Relaxed surfaces of La10MgTi7O30 (P3)

Miller indices refer to the conventional cell with roughly a = 5.6 Å, c = 22.2 Å. A slab's termination, or an adsorbate's site, needn't be the most stable one. Unless it was free, the lattice is the bulk crystal's, which may come from another functional.

A (11-20) slab (40 La, 4 Mg, 120 O and 28 Ti atoms), relaxed in r2SCAN+rVV10 with the first 76 atoms held:
192
Lattice="9.6227 0 0 0 21.9679 0 0 0 26.4777" pbc="T T F"
O 4.773 10.55 11.447
O 8.05 1.857 11.468
O 1.639 6.132 11.493
O 4.823 15.064 11.535
O 8.011 19.347 11.532
La 3.208 1.703 11.843
Ti 6.415 2.722 11.843
La 0 3.922 11.843
Ti 3.208 5.132 11.843
La 6.415 6.311 11.843
Mg 0 7.316 11.843
La 3.208 8.54 11.843
Ti 6.415 9.635 11.843
La 0 10.64 11.843
La 3.208 12.378 11.843
Ti 6.415 13.646 11.843
La 0 14.769 11.843
Ti 3.208 16.021 11.843
La 6.415 17.19 11.843
Ti 0 18.354 11.843
La 3.208 19.584 11.843
Ti 6.415 20.733 11.843
La 0 21.952 11.843
O 4.806 3.948 12.179
O 7.962 8.419 12.202
O 8.046 12.892 12.198
O 1.606 17.208 12.16
O 4.782 21.501 12.201
O 5.331 8.419 13.003
O 1.096 12.892 13.031
O 2.11 21.501 13.028
O 2.117 3.948 13.059
O 7.511 3.948 13.068
O 1.141 8.419 13.102
O 5.292 12.892 13.078
O 4.283 17.208 13.071
O 8.545 17.208 13.075
O 7.542 21.501 13.078
O 0.462 1.857 13.392
O 5.922 1.857 13.446
O 3.689 6.132 13.377
O 9.107 6.132 13.437
O 2.768 10.55 13.397
O 2.667 15.064 13.396
O 6.944 15.064 13.376
O 0.536 19.347 13.395
O 5.887 19.347 13.38
O 6.893 10.55 13.463
O 3.239 1.857 14.246
O 9.585 10.55 14.224
O 6.45 6.132 14.271
O 0.012 15.064 14.313
O 3.199 19.347 14.309
La 8.019 1.703 14.621
Ti 1.604 2.722 14.621
La 4.811 3.922 14.621
Ti 8.019 5.132 14.621
La 1.604 6.311 14.621
Mg 4.811 7.316 14.621
La 8.019 8.54 14.621
Ti 1.604 9.635 14.621
La 4.811 10.64 14.621
La 8.019 12.378 14.621
Ti 1.604 13.646 14.621
La 4.811 14.769 14.621
Ti 8.019 16.021 14.621
La 1.604 17.19 14.621
Ti 4.811 18.354 14.621
La 8.019 19.584 14.621
Ti 1.604 20.733 14.621
La 4.811 21.952 14.621
O 6.417 17.208 14.938
O 9.618 3.948 14.957
O 3.15 8.419 14.98
O 3.235 12.892 14.976
O 9.594 21.501 14.979
O 0.517 1.814 7.906
O 2.701 10.564 7.888
O 6.154 1.807 8.021
O 6.688 10.566 8.035
O 3.655 5.697 8.121
O 9.113 6.512 8.145
O 6.997 14.623 8.13
O 2.668 15.234 8.108
O 0.545 19.163 8.115
O 5.827 19.769 8.134
O 9.562 10.439 8.543
O 3.262 2.026 8.588
O 0.021 15.266 8.737
O 6.482 6.089 8.806
O 3.183 19.158 8.759
La 4.846 0.221 8.876
La 7.974 12.208 8.896
La 4.827 3.894 8.961
La 8.017 8.638 8.976
La 1.606 17.193 8.981
La 8.129 1.775 9.073
Ti 1.574 2.593 9.056
Ti 8.133 5.346 9.138
La 1.706 6.247 9.091
Mg 4.744 7.109 9.075
Ti 1.618 9.806 9.06
La 4.673 10.581 9.052
Ti 1.759 13.919 9.148
La 4.813 14.861 9.103
Ti 7.925 15.811 9.081
O 6.419 17.201 9.131
Ti 4.9 18.583 9.089
La 8.015 19.519 9.103
Ti 1.452 20.471 9.16
O 0.052 4.028 9.297
O 3.119 8.387 9.321
O 3.277 12.964 9.393
O 9.544 21.421 9.407
O 0.437 12.972 10.05
O 2.758 21.447 10.07
O 7 3.866 10.173
O 0.505 8.429 10.154
O 5.927 8.468 10.191
O 5.92 12.939 10.212
O 3.758 17.051 10.228
O 9.075 17.357 10.234
O 6.902 21.452 10.21
O 2.707 3.97 10.304
O 1.091 1.806 10.671
O 5.234 1.833 10.681
O 2.097 10.618 10.664
O 7.63 10.555 10.663
O 2.101 14.937 10.711
O 7.476 15.159 10.737
O 5.358 19.233 10.744
O 1.106 19.472 10.725
O 8.506 6.068 10.756
O 4.295 6.24 10.795
O 6.907 3.864 15.717
O 2.658 4.114 15.707
O 0.541 8.283 15.665
O 3.739 17.049 15.665
O 9.095 17.364 15.666
O 5.944 8.465 15.755
O 0.417 12.898 15.786
O 5.865 12.862 15.797
O 2.793 21.516 15.793
O 6.961 21.533 15.796
O 8.517 6.025 16.24
O 7.518 15.145 16.197
O 5.302 19.272 16.199
O 5.281 1.825 16.329
O 1.167 1.903 16.279
O 2.04 10.535 16.263
O 7.543 10.555 16.324
O 2.194 14.959 16.331
O 1.017 19.49 16.334
O 4.238 6.207 16.374
O 4.696 10.432 17.041
O 8.116 1.974 17.063
O 4.916 15.168 17.171
O 7.924 19.256 17.174
Ti 6.534 2.983 17.304
Ti 3.115 4.863 17.326
O 1.63 6.105 17.329
Ti 6.301 9.383 17.301
Ti 3.331 16.303 17.291
La 6.421 17.193 17.35
Ti 9.515 18.067 17.304
La 0.021 3.949 17.366
Mg 0.04 7.523 17.425
La 3.095 8.499 17.383
La 3.273 12.428 17.361
Ti 6.316 13.581 17.423
Ti 6.498 20.806 17.415
La 9.555 21.87 17.363
La 6.365 6.274 17.525
La 3.229 1.474 17.568
La 0.024 10.781 17.598
La 0.095 14.528 17.6
O 1.618 17.239 17.57
La 3.118 19.763 17.558
O 4.83 4.017 17.7
O 7.846 8.294 17.724
O 7.992 13.062 17.901
O 4.806 21.34 17.879
O 2.196 3.582 18.319
O 7.458 4.226 18.343
O 8.608 16.869 18.299
O 4.231 17.54 18.287
O 5.278 8.165 18.368
O 1.08 8.938 18.39
O 1.279 12.71 18.408
O 1.932 21.661 18.406
O 5.219 12.886 18.567
O 7.583 21.527 18.559

A (11-20) slab (60 La, 6 Mg, 180 O and 42 Ti atoms), relaxed in r2SCAN+rVV10 with the first 116 atoms held:
288
Lattice="9.6227 0 0 0 21.9679 0 0 0 32.0334" pbc="T T F"
O 5.331 8.419 13.003
O 1.096 12.892 13.031
O 2.11 21.501 13.028
O 2.117 3.948 13.059
O 7.511 3.948 13.068
O 1.141 8.419 13.102
O 5.292 12.892 13.078
O 4.283 17.208 13.071
O 8.545 17.208 13.075
O 7.542 21.501 13.078
O 0.462 1.857 13.392
O 5.922 1.857 13.446
O 3.689 6.132 13.377
O 9.107 6.132 13.437
O 2.768 10.55 13.397
O 2.667 15.064 13.396
O 6.944 15.064 13.376
O 0.536 19.347 13.395
O 5.887 19.347 13.38
O 6.893 10.55 13.463
O 3.239 1.857 14.246
O 9.585 10.55 14.224
O 6.45 6.132 14.271
O 0.012 15.064 14.313
O 3.199 19.347 14.309
La 8.019 1.703 14.621
Ti 1.604 2.722 14.621
La 4.811 3.922 14.621
Ti 8.019 5.132 14.621
La 1.604 6.311 14.621
Mg 4.811 7.316 14.621
La 8.019 8.54 14.621
Ti 1.604 9.635 14.621
La 4.811 10.64 14.621
La 8.019 12.378 14.621
Ti 1.604 13.646 14.621
La 4.811 14.769 14.621
Ti 8.019 16.021 14.621
La 1.604 17.19 14.621
Ti 4.811 18.354 14.621
La 8.019 19.584 14.621
Ti 1.604 20.733 14.621
La 4.811 21.952 14.621
O 6.417 17.208 14.938
O 9.618 3.948 14.957
O 3.15 8.419 14.98
O 3.235 12.892 14.976
O 9.594 21.501 14.979
O 2.7 3.948 15.846
O 6.928 3.948 15.837
O 0.52 8.419 15.781
O 5.907 12.892 15.809
O 9.094 17.208 15.849
O 6.921 21.501 15.805
O 5.953 8.419 15.88
O 0.481 12.892 15.856
O 3.734 17.208 15.853
O 2.73 21.501 15.856
O 1.11 1.857 16.224
O 5.273 1.857 16.17
O 4.295 6.132 16.215
O 8.5 6.132 16.154
O 2.081 10.55 16.241
O 7.579 10.55 16.175
O 2.133 15.064 16.154
O 7.478 15.064 16.174
O 1.076 19.347 16.158
O 5.348 19.347 16.172
O 8.05 1.857 17.024
O 1.639 6.132 17.048
O 4.773 10.55 17.002
O 4.823 15.064 17.09
O 8.011 19.347 17.087
La 3.208 1.703 17.399
Ti 6.415 2.722 17.399
La 0 3.922 17.399
Ti 3.208 5.132 17.399
La 6.415 6.311 17.399
Mg 0 7.316 17.399
La 3.208 8.54 17.399
Ti 6.415 9.635 17.399
La 0 10.64 17.399
La 3.208 12.378 17.399
Ti 6.415 13.646 17.399
La 0 14.769 17.399
Ti 3.208 16.021 17.399
La 6.415 17.19 17.399
Ti 0 18.354 17.399
La 3.208 19.584 17.399
Ti 6.415 20.733 17.399
La 0 21.952 17.399
O 4.806 3.948 17.735
O 1.606 17.208 17.716
O 7.962 8.419 17.758
O 8.046 12.892 17.754
O 4.782 21.501 17.757
O 2.117 3.948 18.615
O 7.511 3.948 18.624
O 5.331 8.419 18.558
O 1.096 12.892 18.587
O 5.292 12.892 18.634
O 4.283 17.208 18.627
O 8.545 17.208 18.631
O 2.11 21.501 18.583
O 7.542 21.501 18.633
O 1.141 8.419 18.658
O 0.462 1.857 18.947
O 3.689 6.132 18.932
O 6.944 15.064 18.931
O 5.887 19.347 18.936
O 5.922 1.857 19.002
O 9.107 6.132 18.993
O 2.768 10.55 18.953
O 6.893 10.55 19.019
O 2.667 15.064 18.952
O 0.536 19.347 18.95
O 0.489 1.804 7.912
O 2.704 10.606 7.908
O 6.153 1.802 8.01
O 6.682 10.563 8.025
O 3.639 5.688 8.124
O 6.999 14.616 8.124
O 2.67 15.246 8.137
O 0.544 19.145 8.144
O 5.822 19.775 8.125
O 9.093 6.516 8.152
O 9.558 10.42 8.521
O 3.251 2.046 8.554
La 4.817 0.233 8.824
O 6.458 6.058 8.827
La 7.993 12.192 8.847
O 0.018 15.292 8.762
O 3.185 19.137 8.792
La 4.834 3.89 8.941
Ti 1.554 2.593 9.045
La 8.011 8.633 8.981
La 8.119 1.737 9.098
La 1.692 6.25 9.094
Mg 4.73 7.112 9.066
Ti 1.625 9.821 9.065
La 4.676 10.603 9.071
La 4.814 14.863 9.111
Ti 7.917 15.805 9.081
La 1.606 17.191 9.064
O 6.422 17.202 9.121
Ti 4.908 18.588 9.09
La 8.013 19.515 9.108
Ti 8.124 5.338 9.15
Ti 1.775 13.93 9.186
Ti 1.438 20.455 9.196
O 0.102 4.057 9.294
O 3.097 8.393 9.297
O 3.294 12.974 9.427
O 9.529 21.411 9.425
O 0.423 12.974 10.043
O 7.052 3.804 10.136
O 2.765 21.454 10.065
O 0.5 8.436 10.164
O 5.893 8.496 10.168
O 5.934 12.908 10.193
O 3.828 17.028 10.245
O 6.884 21.484 10.184
O 2.736 3.948 10.329
O 9.008 17.372 10.255
O 1.082 1.808 10.662
O 5.225 1.839 10.662
O 2.09 10.624 10.674
O 7.626 10.566 10.65
O 2.101 14.942 10.733
O 7.45 15.144 10.738
O 5.385 19.248 10.743
O 1.105 19.469 10.745
O 8.48 6.062 10.763
O 4.248 6.278 10.792
O 8.05 1.813 11.543
O 1.619 6.126 11.521
O 4.77 10.561 11.486
O 4.818 15.011 11.569
O 8.017 19.398 11.559
La 3.211 1.723 11.829
Ti 6.425 2.718 11.815
La 0.002 3.928 11.833
Ti 3.198 5.114 11.831
Mg 0.002 7.335 11.826
La 3.202 8.505 11.818
Ti 6.408 9.645 11.819
Ti 6.417 13.608 11.811
La 6.415 17.192 11.826
Ti 6.415 20.779 11.81
La 6.363 6.306 11.876
La 9.609 10.627 11.851
La 3.233 12.405 11.888
La 9.602 14.711 11.856
Ti 3.258 16.067 11.865
Ti 9.572 18.313 11.864
La 3.23 19.653 11.86
La 9.604 21.932 11.879
O 1.607 17.207 12.081
O 4.873 4.007 12.163
O 7.932 8.413 12.179
O 8.057 12.886 12.208
O 4.768 21.495 12.215
O 3.258 1.893 19.814
O 9.56 10.527 19.785
O 6.452 6.123 19.893
O 0.088 15.132 19.86
O 3.128 19.277 19.885
La 4.776 3.897 20.121
La 1.614 17.179 20.097
La 4.864 0.005 20.214
La 8.033 1.689 20.168
Ti 1.595 2.681 20.184
Ti 8.052 5.159 20.165
La 1.62 6.358 20.207
Mg 4.782 7.301 20.187
La 8.066 8.584 20.167
Ti 1.595 9.668 20.208
La 4.779 10.637 20.196
La 7.955 12.34 20.246
Ti 1.56 13.645 20.179
La 4.802 14.75 20.2
Ti 8.012 15.977 20.179
Ti 4.834 18.391 20.174
La 8.037 19.582 20.196
Ti 1.626 20.737 20.183
O 9.618 21.55 20.438
O 9.576 3.891 20.518
O 3.155 8.444 20.531
O 3.203 12.878 20.461
O 6.433 17.223 20.487
O 0.565 8.299 21.246
O 3.76 17 21.203
O 9.102 17.381 21.21
O 6.881 3.868 21.254
O 2.624 4.127 21.251
O 5.954 8.472 21.298
O 2.83 21.509 21.347
O 0.371 12.911 21.353
O 5.811 12.858 21.398
O 7.002 21.521 21.373
O 7.548 15.107 21.728
O 5.272 19.302 21.73
O 1.188 1.881 21.839
O 8.567 6.023 21.791
O 2.017 10.55 21.836
O 5.285 1.796 21.885
O 4.2 6.229 21.917
O 7.541 10.576 21.896
O 2.249 14.868 22.025
O 0.935 19.595 21.973
O 8.122 1.982 22.6
O 4.682 10.418 22.6
O 7.869 19.232 22.744
Ti 6.54 2.991 22.827
O 4.968 15.178 22.761
Ti 3.337 16.311 22.835
Ti 9.527 18.064 22.841
La 0.021 3.944 22.916
Ti 3.111 4.856 22.87
O 1.631 6.114 22.9
Ti 6.286 9.37 22.853
La 3.215 12.45 22.898
La 6.428 17.192 22.904
La 9.587 21.867 22.892
La 6.366 6.262 23.007
Mg 0.042 7.513 22.996
La 3.093 8.494 22.957
Ti 6.251 13.57 23.041
Ti 6.536 20.804 23.007
O 1.641 17.28 23.066
La 3.123 19.766 23.122
La 3.251 1.476 23.159
O 4.819 4.018 23.226
La 9.619 10.758 23.22
La 0.07 14.513 23.192
O 7.854 8.303 23.267
O 7.939 13.089 23.53
O 4.835 21.316 23.476
O 8.629 16.859 23.848
O 4.242 17.552 23.839
O 2.197 3.578 23.872
O 7.451 4.239 23.873
O 5.282 8.144 23.907
O 1.078 8.927 23.972
O 1.235 12.665 23.987
O 1.957 21.685 23.966
O 7.631 21.543 24.125
O 5.145 12.852 24.155

A (01-16) slab (40 La, 4 Mg, 120 O and 28 Ti atoms), relaxed in r2SCAN+rVV10 with the first 76 atoms held:
192
Lattice="5.5557 0 0 0 36.2762 0 0 0 27.2403" pbc="T T F"
O 0.355 9.062 11.679
O 2.403 27.165 11.718
O 5.248 12.942 11.903
La 0 27.097 11.859
Ti 2.778 28.991 12.019
La 0 30.993 12.036
O 3.114 31.013 12.019
Ti 2.778 33.002 12.044
La 2.778 8.772 12.105
Ti 0 10.816 12.068
La 2.778 12.773 12.145
Ti 0 14.807 12.12
O 0.317 16.8 12.145
La 0 34.993 12.077
Mg 2.778 0.601 12.249
La 0 2.619 12.246
La 2.778 16.791 12.161
Ti 0 18.773 12.205
La 2.778 20.793 12.198
O 2.428 34.856 12.199
Ti 2.778 4.558 12.346
Ti 0 22.766 12.254
La 2.778 24.78 12.256
O 3.137 2.592 12.377
O 5.244 20.656 12.392
La 0 6.443 12.517
O 2.381 6.419 12.612
O 0.358 24.53 12.633
O 3.966 10.764 12.975
O 4.381 28.859 13.007
O 1.553 14.658 13.209
O 1.235 11.253 13.347
O 1.225 32.69 13.294
O 4.006 18.499 13.438
O 1.549 29.375 13.4
O 4.372 0.295 13.504
O 4.311 15.083 13.532
O 1.259 4.19 13.593
O 3.994 33.153 13.647
O 1.537 22.347 13.678
O 4.332 8.015 13.826
O 1.232 18.936 13.77
O 1.534 0.778 13.871
O 4.013 26.163 13.875
O 3.938 4.685 13.97
O 4.33 22.776 14.004
O 1.62 8.561 14.242
O 1.185 26.657 14.251
O 3.133 12.891 14.593
O 5.181 30.994 14.631
O 2.47 16.771 14.817
La 2.778 30.926 14.773
Ti 0 32.82 14.933
O 0.336 34.842 14.932
La 2.778 34.822 14.95
Ti 0 0.555 14.958
La 2.778 2.546 14.991
La 0 12.601 15.018
Ti 2.778 14.645 14.981
Ti 2.778 18.636 15.033
O 5.205 2.409 15.112
La 0 16.602 15.058
La 0 20.62 15.074
O 3.095 20.629 15.059
Ti 2.778 22.601 15.119
La 0 24.622 15.112
Mg 0 4.43 15.162
La 2.778 6.448 15.159
Ti 2.778 26.595 15.168
La 0 28.609 15.17
O 0.359 6.42 15.29
Ti 0 8.387 15.259
O 2.466 24.485 15.305
La 2.778 10.272 15.431
O 5.159 10.248 15.526
O 3.136 28.359 15.546
O 3.919 25.368 7.975
O 4.159 0.454 8.131
O 3.701 5.981 8.093
O 1.352 14.969 8.08
O 4.175 18.671 8.141
O 1.143 11.143 8.237
O 4.272 15.097 8.234
O 1.804 29.212 8.219
O 1.545 0.853 8.38
O 1.235 19.04 8.36
O 3.607 33.077 8.359
O 3.125 9.157 8.612
O 5.298 23.214 8.782
Ti 2.987 7.301 9.032
La 0.016 16.9 9.001
La 2.838 23.143 9.119
Ti 5.344 25.06 9.088
La 2.81 27.072 9.126
O 0.167 27.224 9.109
La 2.799 35.092 9.146
La 0.064 9.207 9.245
Ti 2.684 11.115 9.201
La 5.553 13.248 9.166
Ti 2.736 15.034 9.187
Ti 2.814 18.846 9.233
Ti 0.293 29.151 9.191
O 5.37 30.972 9.163
Ti 5.514 0.619 9.251
La 5.484 4.944 9.28
O 3.025 12.927 9.284
La 2.903 31.168 9.261
Mg 5.398 33.059 9.335
O 5.161 2.675 9.511
O 1.249 7.064 9.511
La 5.536 20.592 9.472
O 3.112 20.828 9.5
O 0.337 34.97 9.543
O 2.471 16.933 9.631
La 2.773 2.25 9.661
O 1.627 25.059 9.782
O 4.527 10.931 10.2
O 3.942 28.931 10.298
O 4.098 7.393 10.452
O 1.312 14.596 10.639
O 4.322 25.464 10.555
O 1.583 32.691 10.569
O 4.024 0.372 10.717
O 1.673 4.262 10.811
O 1.799 10.924 10.759
O 4.328 18.684 10.761
O 1.151 29.265 10.811
O 4.082 15.131 10.872
O 1.24 22.357 10.967
O 4.352 33.106 11.031
O 1.167 0.933 11.06
O 1.5 19.128 11.053
O 4.447 4.745 11.334
O 3.931 22.863 11.32
O 1.661 32.653 15.909
O 1.22 14.583 15.973
O 4.312 18.342 16.118
O 4.027 0.141 16.207
O 1.698 4.264 16.243
O 4.03 15.112 16.236
O 1.285 22.342 16.337
O 4.009 8.101 16.418
O 4.446 33.095 16.414
O 1.192 0.634 16.516
O 1.56 18.798 16.469
O 4.55 26.489 16.465
O 1.591 11.926 16.643
O 4.1 22.861 16.57
O 1.296 29.997 16.776
O 1.221 8.555 16.941
O 4.422 4.542 17.025
O 1.701 26.531 16.989
O 4.398 12.361 17.237
O 5.211 20.48 17.586
O 3.012 2.418 17.671
O 0.35 16.599 17.687
O 4.002 30.335 17.682
La 5.545 35.163 17.717
Ti 2.587 4.416 17.81
La 2.723 16.587 17.804
O 2.426 34.717 17.761
La 5.514 2.41 17.945
Ti 2.709 0.52 18.009
O 2.577 6.286 18.001
La 0.036 6.484 17.954
Ti 0.012 18.491 17.975
Ti 5.477 22.316 18.033
O 0.238 24.511 17.97
Ti 5.429 26.289 18.039
La 2.813 28.188 18.006
La 2.704 32.478 17.974
Mg 2.979 8.307 18.11
La 5.514 10.276 18.122
Ti 2.573 12.26 18.143
La 2.745 24.092 18.104
La 5.361 14.166 18.226
Ti 0.177 30.116 18.193
O 2.979 10.411 18.311
La 2.754 20.381 18.27
O 3.003 14.229 18.641
O 0.319 28.274 18.641
O 3.956 18.303 18.804
O 4.292 0.351 18.88
O 1.123 4.168 18.889
O 4.771 8.237 19.039
O 1.459 22.279 18.982
O 3.882 26.278 18.992
O 1.332 0.606 19.08
O 1.016 12.314 19.146
O 1.308 18.755 19.128
O 4.094 22.445 19.142
O 0.864 31.473 19.108

A (2-1-12) slab (40 La, 4 Mg, 120 O and 28 Ti atoms), relaxed in r2SCAN+rVV10 with the first 84 atoms held:
192
Lattice="9.6227 0 0 0 22.6596 0 0 0 28.5682" pbc="T T F"
O 9.107 4.191 11.942
La 3.208 10.638 11.928
La 8.019 22.267 12.004
O 5.331 6.516 12.082
O 1.141 6.492 12.178
Ti 6.415 11.867 12.239
Ti 1.604 0.596 12.254
O 4.823 13.317 12.288
O 8.046 11.05 12.398
O 1.076 17.698 12.434
O 5.348 17.695 12.448
La 4.811 1.759 12.548
La 0 12.956 12.515
O 6.921 19.873 12.62
O 2.73 19.861 12.669
Ti 8.019 2.932 12.845
O 6.45 3.987 12.75
Ti 3.208 14.17 12.821
O 9.618 1.701 12.88
O 2.768 8.484 12.987
La 1.604 4.075 13.134
O 6.893 8.468 13.051
La 6.415 15.303 13.108
O 1.096 10.845 13.206
O 5.292 10.834 13.252
O 8.011 17.471 13.335
Mg 4.811 5.049 13.38
O 1.606 15.243 13.42
Ti 0 16.432 13.394
O 5.273 22.037 13.543
O 1.11 22.023 13.596
O 2.7 1.483 13.742
O 6.928 1.486 13.733
La 8.019 6.236 13.68
La 3.208 17.624 13.695
O 9.585 8.282 13.789
Ti 1.604 7.298 13.949
O 3.15 6.031 13.999
Ti 6.415 18.738 13.977
O 2.667 12.861 14.093
O 6.944 12.866 14.073
La 4.811 8.272 14.195
O 4.283 15.019 14.304
O 8.545 15.018 14.307
La 0 19.92 14.276
O 8.05 21.827 14.372
O 4.782 19.394 14.512
O 4.295 3.51 14.635
O 8.5 3.525 14.577
La 8.019 9.957 14.621
La 3.208 21.586 14.697
O 0.52 5.835 14.775
O 5.953 5.81 14.871
Ti 1.604 11.186 14.932
Ti 6.415 22.575 14.947
O 0.012 12.636 14.981
O 3.235 10.369 15.092
O 0.536 17.014 15.141
O 5.887 17.017 15.127
La 0 1.078 15.241
La 4.811 12.275 15.208
O 2.11 19.192 15.313
O 1.639 3.306 15.443
O 7.542 19.18 15.362
Ti 3.208 2.251 15.538
Ti 8.019 13.489 15.515
O 4.806 1.02 15.574
O 2.081 7.787 15.744
O 7.579 7.803 15.68
La 6.415 3.394 15.827
La 1.604 14.622 15.801
O 0.481 10.153 15.945
O 5.907 10.164 15.899
O 3.199 16.79 16.028
Mg 0 4.368 16.073
O 6.417 14.561 16.113
Ti 4.811 15.751 16.087
O 0.462 21.356 16.236
O 5.922 21.342 16.289
O 2.117 0.805 16.427
O 7.511 0.802 16.435
La 3.208 5.555 16.373
La 8.019 16.943 16.388
O 4.773 7.601 16.482
O 9.5 12.096 7.84
O 4.736 0.2 8.505
O 7.531 1.373 8.566
O 2.675 13.165 8.747
O 6.87 13.676 8.956
La 2.614 0.116 9.119
Ti 0.888 12.822 9.059
La 7.754 11.244 9.185
O 2.187 2.355 9.278
O 8.362 4.574 9.341
Ti 6.018 1.063 9.445
O 9.607 14.473 9.438
O 4.254 5.197 9.497
La 9.267 2.569 9.609
La 4.565 13.628 9.904
Ti 3.171 3.821 10.023
O 0.567 18.179 9.955
O 2.506 20.559 10.049
O 5.023 2.529 10.11
Ti 7.804 14.677 10.091
O 5.865 18.715 10.089
O 1.673 4.811 10.218
O 7.609 9.207 10.22
La 6.385 4.656 10.433
O 0.133 11.72 10.387
O 2.002 9.177 10.545
O 5.722 11.619 10.54
O 6.494 16.006 10.477
La 1.518 16.14 10.506
O 0.616 0.336 10.741
Mg 9.508 5.604 10.664
Ti 4.912 17.325 10.735
O 3.226 18.012 10.714
O 6.091 22.382 10.818
La 3.184 7.059 10.946
O 4.842 8.84 11.021
La 8.103 18.311 11.044
Ti 1.595 19.419 11.088
O 7.54 2.02 11.185
O 7.914 6.736 11.207
Ti 6.478 8.091 11.322
O 3.825 15.561 11.309
La 4.673 20.582 11.412
O 3.239 0.211 11.465
O 2.2 13.373 11.463
O 7.471 13.571 11.522
La 0.025 9.066 11.552
O 9.045 15.757 11.628
O 9.567 20.128 11.731
O 3.568 3.832 11.899
Ti 6.426 6.615 16.627
O 2.123 12.292 16.577
Ti 1.68 18.024 16.598
O 8.004 5.379 16.651
O 3.829 14.286 16.831
O 7.569 12.345 16.885
O 9.151 14.733 16.943
La 4.741 19.176 16.912
La 9.527 7.548 17.015
O 3.276 21.116 17.183
O 3.71 2.78 17.339
O 5.359 5.083 17.339
La 3.213 9.296 17.363
O 0.046 18.333 17.408
O 8.968 2.928 17.49
O 1.17 5.214 17.456
La 8.126 20.861 17.522
Ti 6.319 10.409 17.667
O 4.97 11.953 17.703
O 5.317 16.402 17.751
La 4.74 0.39 17.885
Ti 1.617 21.925 17.853
O 8.071 9.997 17.982
La 0.113 11.69 17.951
Ti 7.886 1.344 18.131
O 2.662 18.222 18.139
O 6.706 18.797 18.056
O 9.607 0.532 18.211
Ti 3.227 12.764 18.246
O 6.386 2.522 18.338
O 6.919 7.034 18.355
La 6.392 13.991 18.428
O 1.634 14.101 18.414
La 1.524 2.522 18.475
O 2.654 7.371 18.591
O 5.235 9.357 18.615
Mg 4.9 3.834 18.807
Ti 9.604 14.927 18.84
O 7.855 16.087 18.774
O 6.96 22.517 18.801
O 2.375 11.321 18.902
O 0.707 20.682 18.867
O 2.629 0.4 18.974
La 8.009 4.906 19.048
Ti 1.526 5.703 19.199
O 0.003 6.785 19.197
O 3.252 4.865 19.255
La 3.44 16.023 19.265
O 8.677 13.495 19.395
O 4.24 13.863 19.448
La 4.911 6.836 19.462
Ti 6.789 17.536 19.466
O 0.987 16.284 19.712
La 0.562 18.582 19.754
O 0.624 4.23 19.895
O 5.985 4.98 20.087
O 5.26 17.108 20.303
O 8.044 18.387 20.414
